Relaxed structures from a DFT study of these cases:
- MoCl5 adsorbed on a full inhibitor layer of 1,2,4-triazole (bound by triazole + NH2* → C2H2N3* + NH3; 3.4 per nm²) on amorphous Si3N4 with 4.3 NH2 and 4.3 NH per nm²
- the reaction [C2H2N3]* + MoCl5 → Cl* + [C2H2N3]MoCl4 at a full inhibitor layer of 1,2,4-triazole (bound by triazole + NH2* → C2H2N3* + NH3; 3.4 per nm²) on amorphous Si3N4 with 4.3 NH2 and 4.3 NH per nm²
- the reaction N-H* + MoCl5 → N-MoCl4* + HCl at a full inhibitor layer of 1,2,4-triazole (bound by triazole + NH2* → C2H2N3* + NH3; 3.4 per nm²) on amorphous Si3N4 with 4.3 NH2 and 4.3 NH per nm²
- MoCl5 adsorbed on a full inhibitor layer of 1,2,4-triazole (bound by triazole + NH2* → C2H2N3* + NH3; 3.4 per nm²), less one molecule per cell, on amorphous Si3N4 with 4.3 NH2 and 4.3 NH per nm²
- the reaction N-H* + MoCl5 → N-MoCl4* + HCl at a full inhibitor layer of 1,2,4-triazole (bound by triazole + NH2* → C2H2N3* + NH3; 3.4 per nm²), less one molecule per cell, on amorphous Si3N4 with 4.3 NH2 and 4.3 NH per nm²
- the reaction [C2H2N3]* + MoCl5 → Cl* + [C2H2N3]MoCl4 at a full inhibitor layer of 1,2,4-triazole (bound by triazole + NH2* → C2H2N3* + NH3; 3.4 per nm²), less one molecule per cell, on amorphous Si3N4 with 4.3 NH2 and 4.3 NH per nm²

They can include metastable forms and reference structures, such as a clean host or a free molecule. Learned potentials proposed many of the starting structures, and made any amorphous part.

A slab (C6ClH26N51Si31), relaxed in r2SCAN+rVV10 with the first 39 atoms held:
115
Lattice="10.7284 0 0 0.5929 10.8538 0 0 0 27.5" pbc="T T F"
H 2.188 4.547 6
H 5.754 2.33 6.18
H 10.494 4.261 6.169
H 3.997 7.335 6.398
H 6.981 8.052 6.417
H 3.483 2.948 6.589
H 6.258 10.457 6.727
H 5.228 4.859 6.786
Si 1.007 4.577 6.898
H 1.956 8.568 7.009
H 10.335 1.802 7.178
N 3.734 6.919 7.282
Si 5.192 1.868 7.478
N 3.711 2.662 7.536
N 8.811 6.255 7.483
H 2.967 10.382 7.474
N 5.474 0.144 7.553
H 8.732 0.884 7.605
H 11.187 8.916 7.608
N 0.959 6.191 7.706
Si 7.428 7.49 7.714
N 8.138 0.096 7.828
Si 4.791 5.75 7.882
Si 2.231 7.385 7.867
N 10.335 8.554 8.019
N 1.193 3.546 8.275
Si 10.277 6.88 8.401
N 3.258 10.443 8.433
Si 10.619 2.415 8.501
N 6.178 6.616 8.522
Si 6.697 0.455 8.707
N 6.376 2.136 8.839
Si 2.889 3.427 8.774
Si 9.291 9.658 8.783
Si 8.696 4.95 8.914
N 7.897 8.588 8.904
N 9.094 3.269 8.985
N 3.942 4.813 9.137
N 2.371 7.853 9.543
Si 2.261 0.799 9.611
N 0.544 1.151 9.57
Si 3.478 9.262 9.633
Si 7.489 3.028 9.846
N 9.8 5.959 9.787
N 7.273 4.74 9.892
N 3.08 2.266 9.995
N 4.977 8.638 10.017
Si 6.634 8.923 10.032
Si 6.425 6.2 10.217
N 7.108 10.533 10.335
N 9.653 10.547 10.304
Si 3.943 5.085 10.828
N 3.417 10.563 10.798
Si 10.53 0.281 10.911
Si 1.965 7.075 11.107
N 7.037 7.596 11.085
N 5.014 6.29 11.245
N 2.318 5.343 11.289
N 7.745 2.45 11.479
Si 10.024 5.761 11.454
Si 8.439 10.341 11.492
Si 3.657 2.456 11.614
N 4.655 3.793 11.641
Si 4.699 7.948 11.629
N 0.97 9.692 11.614
N 11.108 7.06 11.742
N 10.514 4.129 11.846
N 3.035 7.999 12.144
N 4.737 1.258 12.183
Si 4.363 10.705 12.244
N 10.478 1.375 12.29
Si 9.408 2.785 12.34
Si 1.438 4.244 12.325
N 8.977 8.865 12.323
Si 10.651 8.579 12.433
Si 6.44 1.691 12.51
N 8.689 6.019 12.494
Si 7.957 7.527 12.491
N 2.213 2.71 12.567
H 4.929 4.056 12.599
N 5.27 9.285 12.594
N 7.377 0.339 12.901
Si 2.135 9.367 12.86
Si 1.281 1.396 13.237
H 8.619 5.351 13.26
N 2.941 10.84 13.304
H 5.574 9.212 13.559
H 7.784 10.548 13.668
N 8.964 3.325 13.889
N 1.484 5.061 13.926
N 0.862 8.802 13.874
N 6.193 2.464 14.118
H 3.519 5.689 14.111
N 7.15 7.615 14.075
N 5.481 3.604 14.351
H 9.703 3.842 14.371
H 6.469 5.611 14.373
H 8.493 2.713 14.536
C 2.534 5.637 14.551
H 0.96 8.153 14.642
N 0.397 5.175 14.746
C 6.542 6.619 14.757
N 7.075 8.757 14.839
Cl 0.816 1.804 15.186
C 6.393 1.862 15.317
H 6.934 0.935 15.426
C 5.317 3.615 15.666
N 2.193 6.119 15.731
C 0.876 5.804 15.803
N 6.071 7.04 15.914
C 6.42 8.349 15.915
H 4.804 4.422 16.169
N 5.866 2.559 16.304
H 10.98 6.043 16.651
H 6.192 9.024 16.726

A molecule (C2Cl4H2MoN3, net moment 1 μB), relaxed in r2SCAN+rVV10:
12
C2Cl4H2MoN3
C -1.21 1.428 0.384
N -2.032 1.273 -0.658
C -1.544 0.199 -1.296
N -0.479 -0.309 -0.676
N -0.279 0.473 0.386
H -1.274 2.196 1.135
H -1.954 -0.225 -2.197
Mo 1.349 -0.807 0.439
Cl 1.788 -2.409 -1.017
Cl 2.415 1.037 -0.41
Cl 0.101 -1.838 2.061
Cl 3.119 -1.018 1.849

A molecule (C2Cl4H2MoN3, net moment 1 μB), relaxed in r2SCAN+rVV10:
12
C2Cl4H2MoN3
C -0.99 0.51 1.279
N -0.443 -0.048 0.131
C -1.21 -1.198 -0.013
N -2.086 -1.325 0.931
N -1.943 -0.215 1.773
H -0.639 1.436 1.702
H -1.068 -1.895 -0.821
Mo 1.33 0.41 -0.76
Cl 0.526 -0.596 -2.6
Cl 0.869 2.557 -0.284
Cl 2.525 -0.773 0.672
Cl 3.129 1.136 -2.01

A slab (C6Cl5H28MoN52Si31, net moment 1 μB), relaxed in r2SCAN+rVV10 with the first 39 atoms held:
123
Lattice="10.7284 0 0 0.5929 10.8538 0 0 0 27.5" pbc="T T F"
H 2.188 4.547 6
H 5.754 2.33 6.18
H 10.494 4.261 6.169
H 3.997 7.335 6.398
H 6.981 8.052 6.417
H 3.483 2.948 6.589
H 6.258 10.457 6.727
H 5.228 4.859 6.786
Si 1.007 4.577 6.898
H 1.956 8.568 7.009
H 10.335 1.802 7.178
N 3.734 6.919 7.282
Si 5.192 1.868 7.478
N 3.711 2.662 7.536
N 8.811 6.255 7.483
H 2.967 10.382 7.474
N 5.474 0.144 7.553
H 8.732 0.884 7.605
H 11.187 8.916 7.608
N 0.959 6.191 7.706
Si 7.428 7.49 7.714
N 8.138 0.096 7.828
Si 4.791 5.75 7.882
Si 2.231 7.385 7.867
N 10.335 8.554 8.019
N 1.193 3.546 8.275
Si 10.277 6.88 8.401
N 3.258 10.443 8.433
Si 10.619 2.415 8.501
N 6.178 6.616 8.522
Si 6.697 0.455 8.707
N 6.376 2.136 8.839
Si 2.889 3.427 8.774
Si 9.291 9.658 8.783
Si 8.696 4.95 8.914
N 7.897 8.588 8.904
N 9.094 3.269 8.985
N 3.942 4.813 9.137
N 2.371 7.853 9.543
Si 2.263 0.796 9.612
N 0.542 1.137 9.555
Si 3.489 9.26 9.63
Si 7.5 3.024 9.843
N 9.801 5.958 9.789
N 7.272 4.737 9.888
N 3.063 2.27 10.008
N 4.983 8.63 10.018
Si 6.642 8.92 10.038
Si 6.426 6.196 10.214
N 7.099 10.533 10.34
N 9.64 10.533 10.312
Si 3.931 5.099 10.826
N 3.435 10.563 10.797
Si 10.527 0.26 10.885
Si 1.958 7.082 11.11
N 7.056 7.583 11.077
N 5.017 6.291 11.248
N 2.308 5.352 11.3
N 7.795 2.448 11.457
Si 10.023 5.758 11.453
Si 8.418 10.366 11.515
Si 3.667 2.456 11.625
N 4.635 3.8 11.602
Si 4.701 7.946 11.633
N 0.974 9.678 11.594
N 11.1 7.063 11.753
N 10.511 4.126 11.859
N 3.036 7.997 12.147
N 4.746 1.271 12.229
Si 4.395 10.708 12.241
N 10.499 1.354 12.262
Si 9.415 2.763 12.317
Si 1.433 4.256 12.346
Si 10.639 8.588 12.431
N 8.962 8.881 12.351
H 5.128 3.984 12.478
N 8.684 6.009 12.498
Si 7.952 7.525 12.496
Si 6.458 1.78 12.563
N 2.222 2.726 12.602
N 5.283 9.279 12.593
Si 2.143 9.368 12.842
N 7.384 0.391 12.916
Si 1.301 1.38 13.164
N 2.955 10.838 13.288
H 8.788 5.5 13.369
H 5.636 9.219 13.544
H 7.825 10.658 13.734
N 6.169 2.942 13.79
N 9.009 3.156 13.93
N 0.859 8.838 13.869
N 1.419 5.063 13.953
N 7.116 7.554 14.064
H 7.001 3.364 14.186
H 6.359 5.567 14.317
H 3.434 5.713 14.259
H 9.679 3.762 14.407
H 5.511 2.675 14.512
H 8.663 2.435 14.552
C 2.421 5.661 14.633
N 11.007 5.188 14.701
C 6.47 6.562 14.727
H 0.95 8.211 14.658
H 9.802 0.307 14.908
N 0.772 1.602 14.851
N 7.082 8.678 14.853
C 10.485 0.96 15.428
N 1.462 2.314 15.799
C 0.686 5.846 15.773
N 2.001 6.17 15.775
N 6.025 6.973 15.896
C 6.425 8.271 15.927
Cl 7.295 0.936 16.335
H 10.736 6.1 16.574
N 10.459 1.242 16.722
H 6.239 8.936 16.757
C 0.799 2.077 16.903
Cl 9.887 9.408 17.231
H 1.064 2.498 17.859
Mo 8.839 0.618 18.122
Cl 8.753 2.873 18.481
Cl 7.161 0.007 19.517
Cl 10.444 0.336 19.742

A slab (C6Cl5H28MoN52Si31, net moment 1 μB), relaxed in r2SCAN+rVV10 with the first 39 atoms held:
123
Lattice="10.7284 0 0 0.5929 10.8538 0 0 0 27.5" pbc="T T F"
H 2.188 4.547 6
H 5.754 2.33 6.18
H 10.494 4.261 6.169
H 3.997 7.335 6.398
H 6.981 8.052 6.417
H 3.483 2.948 6.589
H 6.258 10.457 6.727
H 5.228 4.859 6.786
Si 1.007 4.577 6.898
H 1.956 8.568 7.009
H 10.335 1.802 7.178
N 3.734 6.919 7.282
Si 5.192 1.868 7.478
N 3.711 2.662 7.536
N 8.811 6.255 7.483
H 2.967 10.382 7.474
N 5.474 0.144 7.553
H 8.732 0.884 7.605
H 11.187 8.916 7.608
N 0.959 6.191 7.706
Si 7.428 7.49 7.714
N 8.138 0.096 7.828
Si 4.791 5.75 7.882
Si 2.231 7.385 7.867
N 10.335 8.554 8.019
N 1.193 3.546 8.275
Si 10.277 6.88 8.401
N 3.258 10.443 8.433
Si 10.619 2.415 8.501
N 6.178 6.616 8.522
Si 6.697 0.455 8.707
N 6.376 2.136 8.839
Si 2.889 3.427 8.774
Si 9.291 9.658 8.783
Si 8.696 4.95 8.914
N 7.897 8.588 8.904
N 9.094 3.269 8.985
N 3.942 4.813 9.137
N 2.371 7.853 9.543
Si 2.27 0.798 9.613
N 0.551 1.144 9.559
Si 3.489 9.262 9.633
Si 7.499 3.024 9.844
N 9.797 5.962 9.788
N 7.273 4.738 9.891
N 3.073 2.271 10.006
N 4.984 8.633 10.027
Si 6.644 8.92 10.042
Si 6.423 6.195 10.219
N 7.102 10.534 10.336
N 9.65 10.553 10.3
Si 3.93 5.096 10.825
N 3.442 10.565 10.797
Si 10.539 0.262 10.888
Si 1.955 7.084 11.107
N 7.046 7.583 11.091
N 5.01 6.29 11.248
N 2.301 5.347 11.291
Si 10.008 5.765 11.45
N 7.79 2.445 11.459
Si 8.428 10.382 11.5
Si 3.668 2.453 11.626
N 4.635 3.799 11.608
Si 4.694 7.944 11.638
N 0.986 9.672 11.584
N 10.486 4.124 11.848
N 11.1 7.057 11.756
N 3.03 7.991 12.149
N 4.743 1.267 12.233
Si 4.391 10.702 12.25
N 10.502 1.35 12.269
Si 9.409 2.745 12.313
Si 1.414 4.234 12.296
N 8.971 8.887 12.298
Si 10.639 8.594 12.411
H 5.136 3.994 12.475
N 8.674 6.02 12.504
Si 7.954 7.546 12.504
Si 6.455 1.768 12.571
N 2.213 2.727 12.585
N 5.291 9.27 12.606
N 7.391 0.387 12.913
Si 2.142 9.365 12.857
Si 1.295 1.386 13.2
N 2.95 10.838 13.289
H 8.834 5.54 13.382
H 5.491 9.153 13.595
H 7.796 10.605 13.692
N 6.17 2.905 13.817
N 8.998 3.11 13.94
N 1.366 5.056 13.922
N 0.836 8.85 13.86
H 6.992 3.331 14.228
N 7.304 7.665 14.168
H 3.415 5.511 14.307
H 9.672 3.708 14.413
H 8.78 2.316 14.528
H 5.445 2.699 14.491
N 10.945 5.222 14.649
C 2.388 5.512 14.635
H 0.896 8.294 14.701
H 7.106 5.642 14.842
N 7.37 8.867 14.843
N 0.844 1.694 14.878
C 7.191 6.687 15.104
H 10.049 0.248 15.272
Cl 4.035 8.176 15.527
C 10.694 1.022 15.662
N 1.554 2.559 15.673
C 0.616 5.772 15.769
N 1.958 5.978 15.803
C 7.29 8.509 16.109
N 7.186 7.173 16.324
H 10.68 6.036 16.577
N 10.769 1.423 16.913
C 1.026 2.36 16.866
Cl 4.585 5.176 16.889
H 7.303 9.237 16.905
Mo 3.211 6.958 17.374
Cl 1.474 8.479 17.388
H 1.364 2.913 17.729
Cl 4.62 7.888 18.843
Cl 1.999 5.697 18.873

A slab (C6H28N52Si31), relaxed in r2SCAN+rVV10 with the first 39 atoms held:
117
Lattice="10.7284 0 0 0.5929 10.8538 0 0 0 25" pbc="T T F"
H 2.188 4.547 6
H 5.754 2.33 6.18
H 10.494 4.261 6.169
H 3.997 7.335 6.398
H 6.981 8.052 6.418
H 3.483 2.948 6.589
H 6.258 10.457 6.727
H 5.228 4.859 6.786
Si 1.007 4.577 6.898
H 1.956 8.568 7.009
H 10.335 1.802 7.179
N 3.734 6.919 7.282
Si 5.192 1.868 7.478
N 3.711 2.662 7.536
N 8.811 6.255 7.483
H 2.967 10.382 7.474
N 5.474 0.144 7.553
H 8.732 0.884 7.606
H 11.187 8.916 7.608
N 0.959 6.191 7.706
Si 7.428 7.49 7.714
N 8.138 0.096 7.828
Si 4.791 5.75 7.882
Si 2.231 7.385 7.867
N 10.335 8.554 8.019
N 1.193 3.546 8.275
Si 10.277 6.88 8.401
N 3.258 10.443 8.433
Si 10.619 2.415 8.501
N 6.178 6.616 8.522
Si 6.697 0.455 8.707
N 6.376 2.136 8.839
Si 2.889 3.427 8.774
Si 9.291 9.658 8.783
Si 8.696 4.95 8.914
N 7.897 8.588 8.904
N 9.094 3.269 8.985
N 3.942 4.813 9.137
N 2.371 7.853 9.543
Si 2.261 0.797 9.613
N 0.54 1.139 9.562
Si 3.487 9.261 9.631
Si 7.5 3.023 9.845
N 9.8 5.958 9.788
N 7.273 4.736 9.89
N 3.069 2.268 10.004
N 4.982 8.632 10.021
Si 6.642 8.918 10.038
Si 6.426 6.195 10.213
N 7.1 10.532 10.342
N 9.642 10.529 10.316
Si 3.93 5.1 10.825
N 3.43 10.563 10.799
Si 10.528 0.263 10.897
Si 1.955 7.082 11.109
N 7.064 7.579 11.07
N 5.017 6.292 11.248
N 2.307 5.352 11.295
N 7.793 2.445 11.46
Si 10.023 5.756 11.45
Si 8.419 10.364 11.516
Si 3.662 2.455 11.623
N 4.637 3.799 11.602
Si 4.691 7.946 11.632
N 0.97 9.677 11.603
N 11.096 7.064 11.749
N 10.509 4.125 11.853
N 3.031 7.996 12.15
N 4.741 1.27 12.231
Si 4.385 10.707 12.245
N 10.498 1.352 12.277
Si 9.42 2.759 12.319
Si 1.433 4.251 12.34
Si 10.637 8.585 12.437
N 8.955 8.882 12.37
H 5.122 3.992 12.476
N 8.685 6.007 12.499
Si 7.951 7.521 12.491
Si 6.452 1.776 12.563
N 2.219 2.724 12.588
N 5.282 9.277 12.593
N 7.38 0.389 12.92
Si 2.137 9.368 12.85
Si 1.298 1.389 13.202
N 2.952 10.834 13.296
H 8.823 5.526 13.382
H 5.585 9.199 13.56
H 7.801 10.636 13.717
N 6.179 2.91 13.817
N 9.01 3.146 13.938
N 1.413 5.071 13.94
N 0.857 8.823 13.875
N 7.075 7.496 14.045
H 6.329 5.492 14.109
H 7.009 3.32 14.23
H 3.446 5.627 14.3
H 9.687 3.761 14.395
H 8.794 2.368 14.547
H 5.454 2.703 14.491
C 2.425 5.614 14.648
C 6.391 6.46 14.589
H 0.96 8.177 14.646
N 10.993 5.227 14.669
N 0.851 1.696 14.88
N 6.965 8.566 14.896
H 9.951 0.364 15.262
C 10.656 1.081 15.659
N 1.63 2.49 15.683
N 5.848 6.79 15.742
C 0.677 5.851 15.757
N 2.003 6.124 15.791
C 6.227 8.084 15.884
H 10.721 6.121 16.548
H 5.956 8.691 16.735
N 10.767 1.455 16.915
C 1.093 2.315 16.873
H 1.474 2.828 17.743

A slab (C6Cl5H28MoN52Si31, net moment 1 μB), relaxed in r2SCAN+rVV10 with the first 39 atoms held:
123
Lattice="10.7284 0 0 0.5929 10.8538 0 0 0 27.5" pbc="T T F"
H 2.188 4.547 6
H 5.754 2.33 6.18
H 10.494 4.261 6.169
H 3.997 7.335 6.398
H 6.981 8.052 6.417
H 3.483 2.948 6.589
H 6.258 10.457 6.727
H 5.228 4.859 6.786
Si 1.007 4.577 6.898
H 1.956 8.568 7.009
H 10.335 1.802 7.178
N 3.734 6.919 7.282
Si 5.192 1.868 7.478
N 3.711 2.662 7.536
N 8.811 6.255 7.483
H 2.967 10.382 7.474
N 5.474 0.144 7.553
H 8.732 0.884 7.605
H 11.187 8.916 7.608
N 0.959 6.191 7.706
Si 7.428 7.49 7.714
N 8.138 0.096 7.828
Si 4.791 5.75 7.882
Si 2.231 7.385 7.867
N 10.335 8.554 8.019
N 1.193 3.546 8.275
Si 10.277 6.88 8.401
N 3.258 10.443 8.433
Si 10.619 2.415 8.501
N 6.178 6.616 8.522
Si 6.697 0.455 8.707
N 6.376 2.136 8.839
Si 2.889 3.427 8.774
Si 9.291 9.658 8.783
Si 8.696 4.95 8.914
N 7.897 8.588 8.904
N 9.094 3.269 8.985
N 3.942 4.813 9.137
N 2.371 7.853 9.543
Si 2.266 0.799 9.618
N 0.543 1.143 9.563
Si 3.491 9.261 9.629
Si 7.496 3.023 9.849
N 9.795 5.961 9.785
N 7.271 4.736 9.887
N 3.065 2.28 10.018
N 4.983 8.627 10.011
Si 6.641 8.919 10.036
Si 6.428 6.196 10.21
N 7.103 10.53 10.338
N 9.645 10.535 10.319
Si 3.936 5.098 10.825
N 3.438 10.562 10.799
Si 10.532 0.273 10.902
Si 1.965 7.07 11.099
N 7.06 7.58 11.07
N 5.017 6.294 11.238
N 2.314 5.345 11.297
Si 10.014 5.749 11.444
N 7.779 2.45 11.469
Si 8.42 10.344 11.514
Si 3.656 2.469 11.64
N 4.651 3.809 11.64
Si 4.704 7.949 11.63
N 0.965 9.675 11.589
N 11.104 7.052 11.734
N 10.509 4.118 11.827
N 3.035 7.992 12.138
N 4.749 1.283 12.2
Si 4.397 10.715 12.249
N 10.528 1.358 12.289
Si 9.435 2.75 12.306
Si 1.42 4.266 12.35
Si 10.64 8.567 12.4
N 8.966 8.861 12.361
N 8.674 5.99 12.492
Si 7.947 7.507 12.494
Si 6.448 1.736 12.583
N 2.223 2.752 12.623
H 5.016 4.065 12.551
N 5.282 9.284 12.582
Si 2.15 9.369 12.807
N 7.359 0.347 12.904
Si 1.316 1.395 13.253
N 2.943 10.828 13.274
H 8.888 5.581 13.401
H 5.662 9.244 13.524
H 7.958 10.682 13.778
N 9.029 3.081 13.928
N 1.317 5.158 13.912
H 5.982 5.616 13.857
N 0.874 8.802 13.861
N 6.352 2.799 13.98
H 7.232 3.367 13.967
N 7.01 7.481 14.002
H 9.667 3.723 14.4
H 3.33 5.708 14.407
C 6.093 6.555 14.376
H 8.941 2.26 14.521
N 10.846 5.399 14.529
H 1.037 8.074 14.549
C 2.284 5.717 14.67
H 10.677 9.815 14.833
N 6.928 8.533 14.878
N 1.109 1.597 14.995
Cl 4.785 0.619 15.312
N 5.421 6.941 15.439
N 0.586 2.722 15.573
C 0.456 6.058 15.618
Cl 9.819 10.468 15.649
N 1.786 6.292 15.75
C 5.976 8.149 15.714
Mo 5.833 2.622 15.828
H 2.587 10.677 15.815
C 1.537 0.779 16.001
Cl 7.284 4.369 16.298
H 10.446 6.394 16.332
Cl 3.973 3.677 16.4
H 5.674 8.769 16.545
C 0.726 2.495 16.863
N 1.313 1.313 17.177
Cl 7.046 1.419 17.32
H 0.401 3.213 17.6

A slab (C6Cl4H27MoN52Si31, net moment 1 μB), relaxed in r2SCAN+rVV10 with the first 39 atoms held:
121
Lattice="10.7284 0 0 0.5929 10.8538 0 0 0 27.5" pbc="T T F"
H 2.188 4.547 6
H 5.754 2.33 6.18
H 10.494 4.261 6.169
H 3.997 7.335 6.398
H 6.981 8.052 6.417
H 3.483 2.948 6.589
H 6.258 10.457 6.727
H 5.228 4.859 6.786
Si 1.007 4.577 6.898
H 1.956 8.568 7.009
H 10.335 1.802 7.178
N 3.734 6.919 7.282
Si 5.192 1.868 7.478
N 3.711 2.662 7.536
N 8.811 6.255 7.483
H 2.967 10.382 7.474
N 5.474 0.144 7.553
H 8.732 0.884 7.605
H 11.187 8.916 7.608
N 0.959 6.191 7.706
Si 7.428 7.49 7.714
N 8.138 0.096 7.828
Si 4.791 5.75 7.882
Si 2.231 7.385 7.867
N 10.335 8.554 8.019
N 1.193 3.546 8.275
Si 10.277 6.88 8.401
N 3.258 10.443 8.433
Si 10.619 2.415 8.501
N 6.178 6.616 8.522
Si 6.697 0.455 8.707
N 6.376 2.136 8.839
Si 2.889 3.427 8.774
Si 9.291 9.658 8.783
Si 8.696 4.95 8.914
N 7.897 8.588 8.904
N 9.094 3.269 8.985
N 3.942 4.813 9.137
N 2.371 7.853 9.543
Si 2.271 0.802 9.612
N 0.549 1.139 9.551
Si 3.49 9.262 9.632
Si 7.496 3.024 9.841
N 9.791 5.964 9.789
N 7.272 4.736 9.89
N 3.072 2.28 10.013
N 4.985 8.632 10.022
Si 6.644 8.919 10.04
Si 6.426 6.197 10.214
N 7.104 10.532 10.341
N 9.644 10.539 10.308
Si 3.932 5.103 10.825
N 3.443 10.569 10.793
Si 10.539 0.253 10.881
Si 1.957 7.083 11.109
N 7.062 7.578 11.075
N 5.016 6.296 11.246
N 2.313 5.353 11.302
N 7.781 2.438 11.456
Si 10.014 5.756 11.45
Si 8.426 10.361 11.512
Si 3.657 2.468 11.637
N 4.648 3.811 11.639
Si 4.694 7.953 11.635
N 0.976 9.662 11.576
N 11.098 7.057 11.747
N 10.508 4.12 11.825
N 3.033 7.997 12.147
N 4.749 1.281 12.205
Si 4.385 10.717 12.249
N 10.511 1.343 12.253
Si 9.438 2.743 12.284
Si 1.424 4.262 12.343
N 8.966 8.879 12.343
Si 10.641 8.583 12.423
H 5.012 4.074 12.548
N 8.681 6.007 12.511
Si 7.954 7.527 12.496
Si 6.446 1.744 12.557
N 2.217 2.739 12.603
N 5.279 9.288 12.595
Si 2.135 9.371 12.837
N 7.373 0.369 12.92
Si 1.293 1.395 13.205
N 2.935 10.841 13.271
H 8.861 5.58 13.417
H 5.543 9.221 13.573
H 7.814 10.621 13.729
N 6.362 2.853 13.931
N 9.047 3.108 13.902
H 7.251 3.411 13.898
N 1.343 5.114 13.923
N 0.853 8.837 13.86
N 7.082 7.591 14.042
H 5.947 5.783 14.081
H 3.322 5.833 14.3
H 9.658 3.796 14.352
H 8.874 2.34 14.539
C 6.153 6.739 14.539
N 10.903 5.208 14.632
C 2.301 5.74 14.637
H 0.952 8.219 14.654
N 0.831 1.689 14.879
N 7.125 8.692 14.864
H 10.101 0.179 15.306
Cl 4.481 0.905 15.388
N 5.591 7.214 15.629
C 10.731 0.973 15.683
N 1.519 2.58 15.659
C 0.523 5.872 15.718
Mo 5.927 2.664 15.777
N 1.827 6.234 15.765
C 6.224 8.405 15.791
Cl 7.49 4.337 16.296
H 10.536 6.102 16.494
Cl 4.279 3.948 16.56
H 6.018 9.084 16.604
Cl 7.361 1.173 16.718
N 0.102 1.363 16.935
C 1.04 2.344 16.865
H 1.377 2.904 17.724

A slab (C6Cl5H28MoN52Si31, net moment 1 μB), relaxed in r2SCAN+rVV10 with the first 39 atoms held:
123
Lattice="10.7284 0 0 0.5929 10.8538 0 0 0 27.5" pbc="T T F"
H 2.188 4.547 6
H 5.754 2.33 6.18
H 10.494 4.261 6.169
H 3.997 7.335 6.398
H 6.981 8.052 6.417
H 3.483 2.948 6.589
H 6.258 10.457 6.727
H 5.228 4.859 6.786
Si 1.007 4.577 6.898
H 1.956 8.568 7.009
H 10.335 1.802 7.178
N 3.734 6.919 7.282
Si 5.192 1.868 7.478
N 3.711 2.662 7.536
N 8.811 6.255 7.483
H 2.967 10.382 7.474
N 5.474 0.144 7.553
H 8.732 0.884 7.605
H 11.187 8.916 7.608
N 0.959 6.191 7.706
Si 7.428 7.49 7.714
N 8.138 0.096 7.828
Si 4.791 5.75 7.882
Si 2.231 7.385 7.867
N 10.335 8.554 8.019
N 1.193 3.546 8.275
Si 10.277 6.88 8.401
N 3.258 10.443 8.433
Si 10.619 2.415 8.501
N 6.178 6.616 8.522
Si 6.697 0.455 8.707
N 6.376 2.136 8.839
Si 2.889 3.427 8.774
Si 9.291 9.658 8.783
Si 8.696 4.95 8.914
N 7.897 8.588 8.904
N 9.094 3.269 8.985
N 3.942 4.813 9.137
N 2.371 7.853 9.543
Si 2.261 0.797 9.612
N 0.541 1.138 9.559
Si 3.487 9.26 9.631
Si 7.5 3.023 9.841
N 9.797 5.962 9.789
N 7.272 4.736 9.889
N 3.072 2.266 10.001
N 4.982 8.631 10.02
Si 6.642 8.921 10.038
Si 6.426 6.195 10.214
N 7.103 10.533 10.342
N 9.647 10.528 10.315
Si 3.93 5.101 10.824
N 3.427 10.563 10.799
Si 10.532 0.261 10.899
Si 1.956 7.084 11.112
N 7.056 7.582 11.077
N 2.307 5.352 11.295
N 5.017 6.29 11.25
N 7.793 2.439 11.45
Si 10.021 5.758 11.451
Si 8.424 10.36 11.515
Si 3.662 2.454 11.621
N 4.637 3.798 11.598
Si 4.697 7.946 11.635
N 0.972 9.677 11.612
N 10.507 4.126 11.847
N 11.098 7.062 11.752
N 3.035 7.998 12.149
N 4.74 1.273 12.24
Si 4.384 10.709 12.241
N 10.505 1.36 12.268
Si 9.419 2.756 12.309
Si 1.429 4.247 12.331
Si 10.64 8.583 12.445
N 8.96 8.876 12.361
H 5.146 4 12.455
N 8.682 6.005 12.502
Si 7.952 7.521 12.494
Si 6.461 1.769 12.561
N 2.219 2.722 12.58
N 5.277 9.283 12.594
N 7.382 0.383 12.913
Si 2.137 9.365 12.859
Si 1.285 1.395 13.222
N 2.949 10.84 13.3
H 8.82 5.526 13.386
H 5.66 9.229 13.533
H 7.854 10.657 13.74
N 6.194 2.902 13.816
N 8.998 3.123 13.924
N 1.416 5.044 13.947
N 0.865 8.812 13.879
N 7.094 7.531 14.057
H 7.013 3.333 14.233
H 3.469 5.513 14.334
H 6.343 5.537 14.255
H 5.397 2.804 14.427
H 9.651 3.755 14.385
H 8.834 2.329 14.533
N 10.998 5.227 14.672
C 2.445 5.527 14.679
C 6.433 6.526 14.683
H 0.96 8.183 14.664
N 7.041 8.639 14.867
Cl 0.846 1.787 15.19
H 3.456 0.343 15.317
C 0.698 5.797 15.784
N 2.036 6.011 15.836
N 5.957 6.914 15.848
C 6.356 8.208 15.913
C 3.858 0.281 16.318
Cl 7.881 0.811 16.469
H 10.748 6.065 16.58
N 4.985 0.876 16.718
H 6.147 8.85 16.754
Cl 4.746 3.712 16.894
Cl 7.875 3.935 16.902
N 3.909 10.428 17.318
Mo 6.402 2.249 17.449
N 5.155 0.592 18.012
C 4.719 10.667 18.357
H 4.592 10.267 19.35
Cl 6.833 2.457 19.621

A molecule (C2Cl4H2MoN3, net moment 1 μB), relaxed in r2SCAN+rVV10:
12
C2Cl4H2MoN3
C -1.125 0.478 1.617
N -1.58 -0.775 1.759
C -0.974 -1.45 0.777
N -0.18 -0.638 0.079
N -0.268 0.586 0.601
H -1.402 1.311 2.24
H -1.089 -2.499 0.562
Mo 1.031 0.488 -1.169
Cl 2.69 -0.495 0.067
Cl -0.799 0.346 -2.542
Cl 1.416 2.656 -0.989
Cl 2.281 -0.009 -3.001
